Relaxed structures from a DFT study of an adlayer of CH3 on Ru(10-15)

They can include metastable forms and reference structures, such as a clean host or a free molecule. Learned potentials proposed many of the starting structures, and made any amorphous part.

A slab (C14H42Ru80), relaxed in rev-vdW-DF2 with the first 40 atoms held:
136
Lattice="12.5651 0 0 -1.1695 10.7792 0 0 0 25" pbc="T T F"
Ru 6.883 0.747 6
Ru 6.591 3.442 6
Ru 6.299 6.136 6
Ru 6.006 8.831 6
Ru 0.308 0.034 6.134
Ru 0.016 2.728 6.134
Ru -0.276 5.423 6.134
Ru -0.569 8.118 6.134
Ru 4.544 1.856 6.803
Ru 4.252 4.551 6.803
Ru 3.96 7.246 6.803
Ru 3.667 9.941 6.803
Ru 10.535 1.143 6.937
Ru 10.242 3.838 6.937
Ru 9.95 6.533 6.937
Ru 9.657 9.227 6.937
Ru 2.498 0.271 7.607
Ru 2.205 2.966 7.607
Ru 1.913 5.661 7.607
Ru 1.621 8.355 7.607
Ru 8.196 2.252 7.741
Ru 7.903 4.947 7.741
Ru 7.611 7.642 7.741
Ru 7.318 10.337 7.741
Ru 0.159 1.381 8.411
Ru -0.134 4.075 8.411
Ru -0.426 6.77 8.411
Ru -0.718 9.465 8.411
Ru 6.149 0.667 8.544
Ru 5.857 3.362 8.544
Ru 5.564 6.057 8.544
Ru 5.272 8.752 8.544
Ru 10.385 2.49 9.214
Ru 10.092 5.185 9.214
Ru 9.8 7.88 9.214
Ru 9.508 10.574 9.214
Ru 3.81 1.777 9.348
Ru 3.518 4.471 9.348
Ru 3.225 7.166 9.348
Ru 2.933 9.861 9.348
Ru 8.352 0.901 10.016
Ru 8.045 3.595 9.981
Ru 7.765 6.299 10.011
Ru 7.457 8.986 9.982
Ru 1.771 0.184 10.098
Ru 1.489 2.886 10.118
Ru 1.19 5.575 10.094
Ru 0.906 8.295 10.107
Ru 5.985 1.995 10.775
Ru 5.691 4.719 10.775
Ru 5.405 7.387 10.778
Ru 5.104 10.107 10.772
Ru 11.127 9.391 10.932
Ru 11.961 1.316 10.971
Ru 11.688 3.98 10.976
Ru 11.358 6.684 10.955
Ru 3.932 0.424 11.607
Ru 3.662 3.145 11.623
Ru 3.357 5.824 11.583
Ru 3.072 8.532 11.627
Ru 9.306 5.107 11.75
Ru 9.629 2.398 11.755
Ru 9.043 7.783 11.768
Ru 8.777 10.507 11.752
Ru 1.584 1.504 12.323
Ru 1.33 4.257 12.291
Ru 1.005 6.93 12.268
Ru 7.212 3.507 12.42
Ru 6.62 8.882 12.422
Ru 0.705 9.588 12.367
Ru 7.544 0.808 12.51
Ru 6.944 6.199 12.528
Ru 11.704 5.39 13.117
Ru 11.374 8.001 13.149
Ru 11.083 10.716 13.158
Ru 5.252 1.96 13.274
Ru 12.103 2.662 13.302
Ru 4.96 4.554 13.325
Ru 4.655 7.348 13.28
Ru 4.381 9.954 13.32
C 9.063 3.718 13.473
C 8.486 9.079 13.498
H 9.786 2.854 13.703
H 8.868 10.125 13.736
H 9.552 4.582 13.965
H 2.229 1.647 14.117
H 8.151 3.504 14.132
H 9.139 8.428 14.1
H 7.494 9.045 14.093
H 1.792 4.851 14.195
C 0.954 5.596 14.254
H 1.475 6.59 14.309
C 1.292 2.196 14.506
C 0.867 9.169 14.491
C 8.221 0.911 14.573
H 9.291 1.156 14.575
C 7.415 6.277 14.646
H 1.847 8.693 14.64
H 3.367 6.696 14.836
C 4.649 0.486 14.88
H 3.961 1.371 14.882
H 1.725 3.113 14.925
H 8.185 5.536 14.894
C 4.049 5.807 14.893
C 10.843 6.76 14.903
H 7.795 7.261 14.942
H 10.828 5.639 15.008
H 0.118 8.521 14.982
H 0.824 10.13 15.019
H 2.772 10.428 14.969
H 6.054 2.449 15.076
C 5.576 3.469 15.091
H 3.344 4.978 15.066
H 5.488 7.86 15.12
C 4.931 8.836 15.103
H 6.933 10.733 15.095
H 7.709 1.672 15.176
H 9.815 7.035 15.167
C 10.629 10.4 15.228
H 0.962 1.551 15.326
C 11.459 3.006 15.348
H 0.518 5.449 15.255
H 6.554 6.068 15.287
H 10.851 0.096 15.52
H 10.508 3.543 15.461
H 6.397 4.089 15.479
H 10.557 9.332 15.482
H 5.68 9.521 15.526
H 11.528 7.077 15.706
H 0.044 0.049 15.837
H 5.282 0.539 15.776
H 11.341 2.016 15.806
H 4.764 3.415 15.831
H 4.675 5.915 15.789
H 4.084 8.749 15.8
H -0.335 3.547 15.915

A slab (C15H45Ru80), relaxed in rev-vdW-DF2 with the first 40 atoms held:
140
Lattice="12.5651 0 0 -1.1695 10.7792 0 0 0 25" pbc="T T F"
Ru 6.883 0.747 6
Ru 6.591 3.442 6
Ru 6.299 6.136 6
Ru 6.006 8.831 6
Ru 0.308 0.034 6.134
Ru 0.016 2.728 6.134
Ru -0.276 5.423 6.134
Ru -0.569 8.118 6.134
Ru 4.544 1.856 6.803
Ru 4.252 4.551 6.803
Ru 3.96 7.246 6.803
Ru 3.667 9.941 6.803
Ru 10.535 1.143 6.937
Ru 10.242 3.838 6.937
Ru 9.95 6.533 6.937
Ru 9.657 9.227 6.937
Ru 2.498 0.271 7.607
Ru 2.205 2.966 7.607
Ru 1.913 5.661 7.607
Ru 1.621 8.355 7.607
Ru 8.196 2.252 7.741
Ru 7.903 4.947 7.741
Ru 7.611 7.642 7.741
Ru 7.318 10.337 7.741
Ru 0.159 1.381 8.411
Ru -0.134 4.075 8.411
Ru -0.426 6.77 8.411
Ru -0.718 9.465 8.411
Ru 6.149 0.667 8.544
Ru 5.857 3.362 8.544
Ru 5.564 6.057 8.544
Ru 5.272 8.752 8.544
Ru 10.385 2.49 9.214
Ru 10.092 5.185 9.214
Ru 9.8 7.88 9.214
Ru 9.508 10.574 9.214
Ru 3.81 1.777 9.348
Ru 3.518 4.471 9.348
Ru 3.225 7.166 9.348
Ru 2.933 9.861 9.348
Ru 8.351 0.897 10.018
Ru 8.05 3.601 9.985
Ru 7.765 6.284 10.008
Ru 7.455 8.982 9.956
Ru 1.765 0.187 10.11
Ru 1.486 2.887 10.114
Ru 1.181 5.575 10.087
Ru 0.902 8.286 10.112
Ru 5.985 1.998 10.778
Ru 5.687 4.719 10.773
Ru 5.405 7.38 10.773
Ru 5.105 10.113 10.767
Ru 11.966 1.289 11.019
Ru 11.681 4.005 11.002
Ru 11.36 6.676 10.969
Ru 11.114 9.416 10.995
Ru 3.931 0.427 11.6
Ru 3.676 3.142 11.596
Ru 3.343 5.824 11.591
Ru 3.09 8.532 11.607
Ru 9.052 7.753 11.75
Ru 9.616 2.398 11.757
Ru 9.33 5.117 11.761
Ru 8.759 10.516 11.793
Ru 1.611 1.55 12.311
Ru 1.319 4.241 12.29
Ru 1.01 6.95 12.293
Ru 0.752 9.581 12.325
Ru 7.197 3.515 12.425
Ru 6.626 8.886 12.402
Ru 7.5 0.807 12.52
Ru 6.918 6.192 12.529
H 10.643 0.635 13.125
Ru 11.401 7.997 13.128
Ru 12.076 2.689 13.237
C 8.544 9.051 13.229
Ru 5.24 1.959 13.277
Ru 4.944 4.561 13.32
Ru 11.768 5.41 13.299
Ru 4.658 7.347 13.277
Ru 4.376 9.949 13.325
Ru 11.154 10.747 13.376
C 9.054 3.777 13.468
H 9.734 2.863 13.654
H 7.484 8.99 13.894
H 2.292 2.171 14.141
H 8.108 3.548 14.095
H 2.087 3.911 14.053
H 9.551 4.544 14.086
H 9.138 9.069 14.141
C 1.481 2.953 14.168
C 0.978 8.199 14.151
H 1.657 7.322 14.279
H 1.635 9.083 14.277
H 2.252 0.201 14.589
C 7.989 0.862 14.621
C 7.305 6.282 14.662
H 9.444 7.269 14.737
H 3.3 6.711 14.803
C 10.492 6.979 14.769
H 7.412 10.749 14.847
C 4.633 0.411 14.903
H 3.966 1.312 14.865
H 8.595 1.742 14.864
H 8.109 5.582 14.92
C 3.959 5.807 14.861
H 10.463 5.864 14.903
H 7.627 7.292 14.947
C 1.23 0.1 14.956
H 3.23 4.99 14.975
H 0.271 8.171 14.993
H 6.046 2.458 15.096
C 5.519 3.453 15.095
H 1.375 5.413 15.088
H 5.462 7.83 15.092
C 4.941 8.828 15.093
H 2.744 10.378 15.085
C 11.24 2.669 15.23
H 1.146 2.99 15.21
C 0.288 5.446 15.172
H 9.138 10.607 15.234
H 7.133 0.856 15.303
H 10.454 1.913 15.309
H 6.447 6.036 15.292
C 10.212 10.424 15.32
H 10.813 3.643 15.5
H 6.31 4.102 15.498
H 5.735 9.479 15.487
H 0.997 0.988 15.552
H 10.391 9.386 15.635
H 0.01 10.011 15.623
H 0.036 6.354 15.727
H 10.969 7.337 15.695
H 5.273 0.502 15.791
H 4.69 3.381 15.814
H -0.042 4.591 15.771
H 4.544 5.881 15.788
H 4.113 8.758 15.816
H 12.017 2.421 15.965
H 11.774 0.297 16.103

A slab (C15H45Ru80), relaxed in rev-vdW-DF2 with the first 40 atoms held:
140
Lattice="12.5651 0 0 -1.1695 10.7792 0 0 0 25" pbc="T T F"
Ru 6.883 0.747 6
Ru 6.591 3.442 6
Ru 6.299 6.136 6
Ru 6.006 8.831 6
Ru 0.308 0.034 6.134
Ru 0.016 2.728 6.134
Ru -0.276 5.423 6.134
Ru -0.569 8.118 6.134
Ru 4.544 1.856 6.803
Ru 4.252 4.551 6.803
Ru 3.96 7.246 6.803
Ru 3.667 9.941 6.803
Ru 10.535 1.143 6.937
Ru 10.242 3.838 6.937
Ru 9.95 6.533 6.937
Ru 9.657 9.227 6.937
Ru 2.498 0.271 7.607
Ru 2.205 2.966 7.607
Ru 1.913 5.661 7.607
Ru 1.621 8.355 7.607
Ru 8.196 2.252 7.741
Ru 7.903 4.947 7.741
Ru 7.611 7.642 7.741
Ru 7.318 10.337 7.741
Ru 0.159 1.381 8.411
Ru -0.134 4.075 8.411
Ru -0.426 6.77 8.411
Ru -0.718 9.465 8.411
Ru 6.149 0.667 8.544
Ru 5.857 3.362 8.544
Ru 5.564 6.057 8.544
Ru 5.272 8.752 8.544
Ru 10.385 2.49 9.214
Ru 10.092 5.185 9.214
Ru 9.8 7.88 9.214
Ru 9.508 10.574 9.214
Ru 3.81 1.777 9.348
Ru 3.518 4.471 9.348
Ru 3.225 7.166 9.348
Ru 2.933 9.861 9.348
Ru 8.348 0.917 10.013
Ru 8.05 3.595 10.012
Ru 7.773 6.306 10.041
Ru 7.485 8.977 10.021
Ru 1.78 0.193 10.105
Ru 1.493 2.883 10.122
Ru 1.196 5.578 10.113
Ru 0.89 8.267 10.099
Ru 5.98 2.037 10.731
Ru 5.713 4.692 10.758
Ru 5.386 7.388 10.766
Ru 5.072 10.09 10.785
Ru 11.959 1.286 10.973
Ru 11.661 3.995 10.951
Ru 11.359 6.677 10.961
Ru 11.069 9.39 10.976
Ru 3.976 0.425 11.634
Ru 3.025 8.51 11.582
Ru 3.662 3.123 11.684
Ru 9.325 5.096 11.711
Ru 3.374 5.817 11.655
Ru 9.613 2.425 11.803
Ru 9.028 7.774 11.833
Ru 8.707 10.477 11.768
Ru 1.6 1.518 12.31
Ru 1.284 4.239 12.32
Ru 0.991 6.892 12.304
Ru 0.715 9.627 12.286
Ru 7.457 0.807 12.441
Ru 6.623 8.978 12.448
Ru 7.124 3.522 12.533
Ru 6.918 6.204 12.486
Ru 11.663 5.352 13.142
Ru 11.885 2.639 13.159
Ru 11.378 8.042 13.187
Ru 11.148 10.734 13.223
Ru 5.189 1.89 13.322
Ru 4.889 4.644 13.342
Ru 4.759 7.344 13.278
Ru 4.43 9.995 13.394
H 8.951 2.531 13.501
C 7.668 10.379 13.747
H 8.82 10.55 13.701
C 9.225 7.643 13.945
H 1.363 10.158 14.05
H 2.245 1.138 14.115
C 10.028 2.495 14.05
C 1.682 0.143 14.154
H 8.433 0.551 14.198
H 1.786 4.69 14.176
C 1.016 5.53 14.172
H 1.643 6.47 14.186
H 8.922 6.653 14.286
H 10.228 7.722 14.537
H 8.647 8.395 14.479
H 9.94 1.585 14.642
H 7.082 6.27 14.625
H 7.558 9.659 14.57
H 9.865 3.358 14.69
C 7.108 3.664 14.687
H 2.805 7.58 14.741
C 6.203 6.94 14.821
C 3.587 8.344 14.83
H 2.991 9.293 14.809
H 7.979 4.291 14.928
H 9.638 5.114 14.975
H 0.912 8.396 15.007
C 10.716 5.289 15.077
C -0.149 8.146 15.099
H 1.426 0.052 15.216
C 4.245 1.751 15.2
H 3.34 2.366 15.229
C 0.033 2.652 15.215
H 7.251 2.677 15.154
H 6.244 4.127 15.188
C 3.911 4.838 15.242
H 0.582 5.485 15.178
H 6.628 7.884 15.187
H 3.085 4.121 15.308
C 10.386 10.549 15.259
H 6.874 0.674 15.445
H 0.859 1.96 15.396
H 9.966 9.554 15.443
C 5.206 10.479 15.357
H 10.779 0.505 15.488
H 3.982 0.724 15.477
H 0.392 3.648 15.483
H 3.524 5.839 15.453
H 10.846 6.22 15.636
H 5.667 6.448 15.642
H -0.214 7.191 15.627
H 5.917 9.691 15.641
H 11.155 4.477 15.664
H -0.629 8.902 15.724
H 4.089 8.283 15.803
H 4.969 2.147 15.931
H 11.779 2.388 15.897
H 4.628 4.572 16.034
H 11.186 10.72 15.99
H 4.381 10.462 16.078

A slab (C15H45Ru80), relaxed in rev-vdW-DF2 with the first 40 atoms held:
140
Lattice="12.5651 0 0 -1.1695 10.7792 0 0 0 25" pbc="T T F"
Ru 6.883 0.747 6
Ru 6.591 3.442 6
Ru 6.299 6.136 6
Ru 6.006 8.831 6
Ru 0.308 0.034 6.134
Ru 0.016 2.728 6.134
Ru -0.276 5.423 6.134
Ru -0.569 8.118 6.134
Ru 4.544 1.856 6.803
Ru 4.252 4.551 6.803
Ru 3.96 7.246 6.803
Ru 3.667 9.941 6.803
Ru 10.535 1.143 6.937
Ru 10.242 3.838 6.937
Ru 9.95 6.533 6.937
Ru 9.657 9.227 6.937
Ru 2.498 0.271 7.607
Ru 2.205 2.966 7.607
Ru 1.913 5.661 7.607
Ru 1.621 8.355 7.607
Ru 8.196 2.252 7.741
Ru 7.903 4.947 7.741
Ru 7.611 7.642 7.741
Ru 7.318 10.337 7.741
Ru 0.159 1.381 8.411
Ru -0.134 4.075 8.411
Ru -0.426 6.77 8.411
Ru -0.718 9.465 8.411
Ru 6.149 0.667 8.544
Ru 5.857 3.362 8.544
Ru 5.564 6.057 8.544
Ru 5.272 8.752 8.544
Ru 10.385 2.49 9.214
Ru 10.092 5.185 9.214
Ru 9.8 7.88 9.214
Ru 9.508 10.574 9.214
Ru 3.81 1.777 9.348
Ru 3.518 4.471 9.348
Ru 3.225 7.166 9.348
Ru 2.933 9.861 9.348
Ru 8.351 0.919 10.021
Ru 8.062 3.591 10.028
Ru 7.773 6.306 10.009
Ru 7.472 8.979 10.015
Ru 1.79 0.196 10.096
Ru 1.482 2.894 10.117
Ru 1.184 5.585 10.115
Ru 0.89 8.261 10.1
Ru 5.391 7.398 10.747
Ru 5.957 2.014 10.779
Ru 5.676 4.698 10.788
Ru 5.084 10.098 10.782
Ru 11.959 1.279 10.964
Ru 11.684 3.997 10.967
Ru 11.384 6.677 10.953
Ru 11.075 9.403 10.954
Ru 3.962 0.437 11.613
Ru 3.638 3.083 11.617
Ru 3.339 5.839 11.61
Ru 3.05 8.527 11.581
Ru 9.325 5.098 11.743
Ru 9.652 2.41 11.789
Ru 9.054 7.801 11.796
Ru 8.705 10.484 11.756
Ru 1.61 1.501 12.288
Ru 1.318 4.273 12.334
Ru 0.995 6.888 12.307
Ru 0.723 9.629 12.271
Ru 6.969 6.163 12.418
Ru 7.487 0.763 12.461
Ru 7.188 3.575 12.465
Ru 6.597 8.927 12.467
Ru 11.932 2.661 13.148
Ru 11.355 8.031 13.126
Ru 11.701 5.356 13.187
Ru 11.152 10.735 13.21
Ru 4.845 4.733 13.323
Ru 4.68 7.332 13.275
Ru 5.372 1.999 13.447
Ru 4.433 9.981 13.396
H 9.08 2.3 13.568
H 8.478 7.794 13.599
H 8.827 10.475 13.71
C 8.25 5.017 13.84
C 7.678 10.355 13.762
H 9.367 5.125 13.903
H 2.284 1.099 14.045
H 2.213 3.925 14.031
H 1.325 10.115 14.047
C 1.673 0.135 14.129
C 10.112 2.445 14.121
C 9.532 7.852 14.121
H 8.498 0.443 14.362
C 2.99 4.668 14.393
H 7.841 5.904 14.378
H 2.28 7.696 14.361
H 7.511 9.468 14.415
H 7.988 4.146 14.471
H 2.527 5.644 14.577
C 3.233 8.193 14.586
H 2.928 9.282 14.602
H 10.156 1.552 14.75
H 9.894 3.322 14.731
H 9.516 6.947 14.727
H 9.407 8.731 14.756
H 3.081 2.263 14.903
H 5.696 7.019 15.038
C -0.181 7.958 15.041
C 4.081 1.906 15.149
H 7.717 2.266 15.057
C 0.227 2.819 15.137
C 5.327 5.944 15.084
H 0.542 7.139 15.137
H 1.441 0.11 15.203
C 6.633 2.376 15.196
H 0.998 2.066 15.314
H 0.68 3.797 15.31
C 11.296 5.296 15.284
H 0.35 8.886 15.26
C 10.541 10.625 15.294
H 3.224 4.218 15.373
C 5.168 10.009 15.417
H 4.034 0.849 15.454
H 6.224 5.424 15.453
H 9.457 10.557 15.463
H 6.423 3.388 15.57
H 10.895 4.347 15.644
H 10.647 6.101 15.641
H 3.562 7.965 15.612
H 5.961 10.735 15.6
H 5.549 9.01 15.679
H 11.009 9.747 15.748
H 12.072 0.735 15.814
H -0.284 5.436 15.752
H 11.613 7.803 15.807
H 11.991 2.682 15.874
H 4.541 5.914 15.85
H 6.324 1.673 15.975
H 4.437 2.493 16.005
H 4.324 10.242 16.083

A slab (C15H45Ru80), relaxed in rev-vdW-DF2 with the first 40 atoms held:
140
Lattice="12.5651 0 0 -1.1695 10.7792 0 0 0 25" pbc="T T F"
Ru 6.883 0.747 6
Ru 6.591 3.442 6
Ru 6.299 6.136 6
Ru 6.006 8.831 6
Ru 0.308 0.034 6.134
Ru 0.016 2.728 6.134
Ru -0.276 5.423 6.134
Ru -0.569 8.118 6.134
Ru 4.544 1.856 6.803
Ru 4.252 4.551 6.803
Ru 3.96 7.246 6.803
Ru 3.667 9.941 6.803
Ru 10.535 1.143 6.937
Ru 10.242 3.838 6.937
Ru 9.95 6.533 6.937
Ru 9.657 9.227 6.937
Ru 2.498 0.271 7.607
Ru 2.205 2.966 7.607
Ru 1.913 5.661 7.607
Ru 1.621 8.355 7.607
Ru 8.196 2.252 7.741
Ru 7.903 4.947 7.741
Ru 7.611 7.642 7.741
Ru 7.318 10.337 7.741
Ru 0.159 1.381 8.411
Ru -0.134 4.075 8.411
Ru -0.426 6.77 8.411
Ru -0.718 9.465 8.411
Ru 6.149 0.667 8.544
Ru 5.857 3.362 8.544
Ru 5.564 6.057 8.544
Ru 5.272 8.752 8.544
Ru 10.385 2.49 9.214
Ru 10.092 5.185 9.214
Ru 9.8 7.88 9.214
Ru 9.508 10.574 9.214
Ru 3.81 1.777 9.348
Ru 3.518 4.471 9.348
Ru 3.225 7.166 9.348
Ru 2.933 9.861 9.348
Ru 8.358 0.926 10.016
Ru 8.065 3.586 10.011
Ru 7.767 6.304 10.018
Ru 7.478 8.986 10.013
Ru 1.778 0.19 10.104
Ru 1.491 2.887 10.11
Ru 1.196 5.579 10.112
Ru 0.91 8.271 10.114
Ru 5.986 2.039 10.729
Ru 5.71 4.688 10.775
Ru 5.378 7.386 10.779
Ru 5.077 10.087 10.775
Ru 11.945 1.292 10.97
Ru 11.658 3.982 10.956
Ru 11.355 6.674 10.96
Ru 11.058 9.386 10.974
Ru 3.962 0.444 11.619
Ru 3.368 5.805 11.645
Ru 3.66 3.128 11.687
Ru 9.332 5.09 11.699
Ru 9.613 2.427 11.85
Ru 9.016 7.78 11.786
Ru 3.058 8.5 11.76
Ru 8.703 10.483 11.782
Ru 1.581 1.519 12.296
Ru 1.272 4.24 12.313
Ru 0.953 6.877 12.31
Ru 0.664 9.625 12.292
Ru 7.46 0.82 12.438
Ru 6.973 6.188 12.442
Ru 6.638 8.983 12.439
Ru 7.154 3.525 12.52
Ru 11.642 5.334 13.141
Ru 11.938 2.648 13.193
Ru 11.306 8.031 13.193
Ru 11.123 10.742 13.195
Ru 5.19 1.911 13.316
Ru 4.859 7.325 13.313
Ru 4.945 4.647 13.357
Ru 4.452 10.063 13.352
H 8.728 10.608 13.73
C 7.603 10.356 13.769
C 8.98 7.517 13.878
C 9.779 2.555 13.973
C 2.913 8.475 13.971
H 2.269 1.194 14.091
C 1.649 0.239 14.178
H 8.272 0.5 14.203
H 1.793 4.657 14.197
C 1.023 5.487 14.187
H 8.442 6.592 14.194
H 1.836 8.314 14.165
H 1.271 10.224 14.184
H 9.311 3.467 14.325
H 1.626 6.416 14.294
H 9.987 7.262 14.352
H 9.357 1.71 14.519
H 8.581 8.336 14.473
H 10.791 2.617 14.561
C 6.98 3.802 14.649
H 3.381 7.668 14.616
H 3.073 9.434 14.57
H 7.515 9.654 14.608
H 7.757 4.519 14.953
H 9.563 5.251 14.963
H 1.404 2.748 15.096
H 7.177 2.83 15.131
H 6.041 4.163 15.121
C 10.652 5.237 15.064
H 0.489 5.365 15.138
H 1.289 0.287 15.21
C 4.294 1.796 15.22
C 0.312 2.713 15.162
C 3.915 4.969 15.227
C 5.924 7.213 15.186
C -0.472 8.13 15.216
C 10.289 10.556 15.189
H 3.385 2.405 15.252
H 3.369 5.914 15.317
H 6.694 7.983 15.293
H 9.717 9.628 15.303
H 10.797 0.622 15.417
H 3.196 4.153 15.356
H 6.401 6.246 15.388
H 0.152 9.008 15.41
C 5.079 10.331 15.405
H 4.039 0.773 15.517
H 0.105 7.246 15.499
H 6.597 0.575 15.597
H 10.926 4.326 15.601
H 0.023 1.832 15.744
H -0.013 3.596 15.721
H 10.953 6.09 15.682
H 5.88 9.631 15.656
H 5.016 2.209 15.943
H 11.227 8.195 15.89
H 11.086 10.535 15.942
H 5.158 7.377 15.961
H 4.625 4.928 16.066
H 4.242 10.135 16.093

A slab (C16H48Ru80), relaxed in rev-vdW-DF2 with the first 40 atoms held:
144
Lattice="12.5651 0 0 -1.1695 10.7792 0 0 0 25" pbc="T T F"
Ru 6.883 0.747 6
Ru 6.591 3.442 6
Ru 6.299 6.136 6
Ru 6.006 8.831 6
Ru 0.308 0.034 6.134
Ru 0.016 2.728 6.134
Ru -0.276 5.423 6.134
Ru -0.569 8.118 6.134
Ru 4.544 1.856 6.803
Ru 4.252 4.551 6.803
Ru 3.96 7.246 6.803
Ru 3.667 9.941 6.803
Ru 10.535 1.143 6.937
Ru 10.242 3.838 6.937
Ru 9.95 6.533 6.937
Ru 9.657 9.227 6.937
Ru 2.498 0.271 7.607
Ru 2.205 2.966 7.607
Ru 1.913 5.661 7.607
Ru 1.621 8.355 7.607
Ru 8.196 2.252 7.741
Ru 7.903 4.947 7.741
Ru 7.611 7.642 7.741
Ru 7.318 10.337 7.741
Ru 0.159 1.381 8.411
Ru -0.134 4.075 8.411
Ru -0.426 6.77 8.411
Ru -0.718 9.465 8.411
Ru 6.149 0.667 8.544
Ru 5.857 3.362 8.544
Ru 5.564 6.057 8.544
Ru 5.272 8.752 8.544
Ru 10.385 2.49 9.214
Ru 10.092 5.185 9.214
Ru 9.8 7.88 9.214
Ru 9.508 10.574 9.214
Ru 3.81 1.777 9.348
Ru 3.518 4.471 9.348
Ru 3.225 7.166 9.348
Ru 2.933 9.861 9.348
Ru 8.351 0.92 10.018
Ru 8.064 3.596 10.017
Ru 7.757 6.299 10.041
Ru 7.476 8.967 10.009
Ru 1.789 0.19 10.097
Ru 1.482 2.89 10.113
Ru 1.186 5.583 10.117
Ru 0.896 8.266 10.108
Ru 5.383 7.381 10.744
Ru 5.958 2.02 10.792
Ru 5.673 4.722 10.806
Ru 5.094 10.104 10.752
Ru 11.957 1.28 10.962
Ru 11.673 3.999 10.957
Ru 11.392 6.676 10.958
Ru 11.079 9.399 10.958
Ru 3.962 0.44 11.611
Ru 3.636 3.095 11.605
Ru 3.345 5.814 11.588
Ru 3.052 8.533 11.596
Ru 9.337 5.101 11.742
Ru 9.641 2.405 11.78
Ru 9.057 7.808 11.804
Ru 8.699 10.476 11.754
Ru 1.607 1.504 12.288
Ru 1.305 4.269 12.328
Ru 1.01 6.909 12.321
Ru 0.733 9.633 12.287
Ru 7.181 3.548 12.45
Ru 6.609 8.936 12.418
Ru 7.467 0.756 12.46
Ru 6.927 6.162 12.669
Ru 11.927 2.661 13.138
Ru 11.365 8.038 13.135
Ru 11.69 5.357 13.186
Ru 4.635 7.323 13.244
Ru 11.144 10.741 13.211
Ru 4.402 9.971 13.332
Ru 4.808 4.578 13.404
Ru 5.394 1.914 13.459
H 9.128 2.242 13.561
H 8.541 7.723 13.574
H 9.438 4.952 13.669
H 8.816 10.522 13.69
C 8.286 4.999 13.842
H 2.042 5.074 13.836
C 7.669 10.352 13.766
C 1.648 0.145 14.133
H 2.255 1.118 14.053
C 10.136 2.426 14.131
C 9.572 7.846 14.123
H 1.312 10.122 14.055
H 2.564 3.329 14.238
H 7.999 3.952 14.18
C 2.867 4.379 14.244
H 2.005 6.915 14.168
H 8.472 0.428 14.373
H 7.583 9.482 14.434
C 2.929 7.427 14.536
C 6.482 7.03 14.623
H 9.894 3.306 14.732
H 9.562 6.941 14.73
H 10.183 1.542 14.771
H 8.285 5.515 14.813
H 2.618 8.45 14.783
H 9.406 8.723 14.752
H 7.858 2.293 14.932
H 7.11 7.882 14.901
H 5.439 7.361 14.956
C 6.823 2 15.13
C 0.219 2.822 15.125
C -0.281 8.014 15.105
H 1.424 0.116 15.209
H 3.823 0.439 15.154
C 4.201 1.468 15.181
H 3.349 2.158 15.221
H 0.98 2.062 15.314
H 0.687 3.794 15.274
H 2.782 4.724 15.29
C 11.311 5.3 15.288
H 0.391 7.168 15.251
H 0.295 8.92 15.303
C 10.516 10.65 15.293
H 6.666 6.245 15.358
C 4.849 9.69 15.42
C 5.096 4.605 15.524
H 3.171 6.9 15.478
H 9.435 10.544 15.452
H 6.851 1.026 15.621
H 10.872 4.363 15.636
H 10.692 6.124 15.65
H 5.93 9.731 15.62
H 6.172 4.559 15.739
H 12.007 0.785 15.797
H 6.41 2.721 15.838
H -0.27 5.4 15.768
H 4.465 8.754 15.84
H 11.01 9.804 15.774
H 11.987 2.711 15.871
H 4.683 5.536 15.937
H 11.483 7.936 15.851
H 4.6 3.764 16.02
H 4.366 10.503 15.969
H 4.761 1.583 16.118
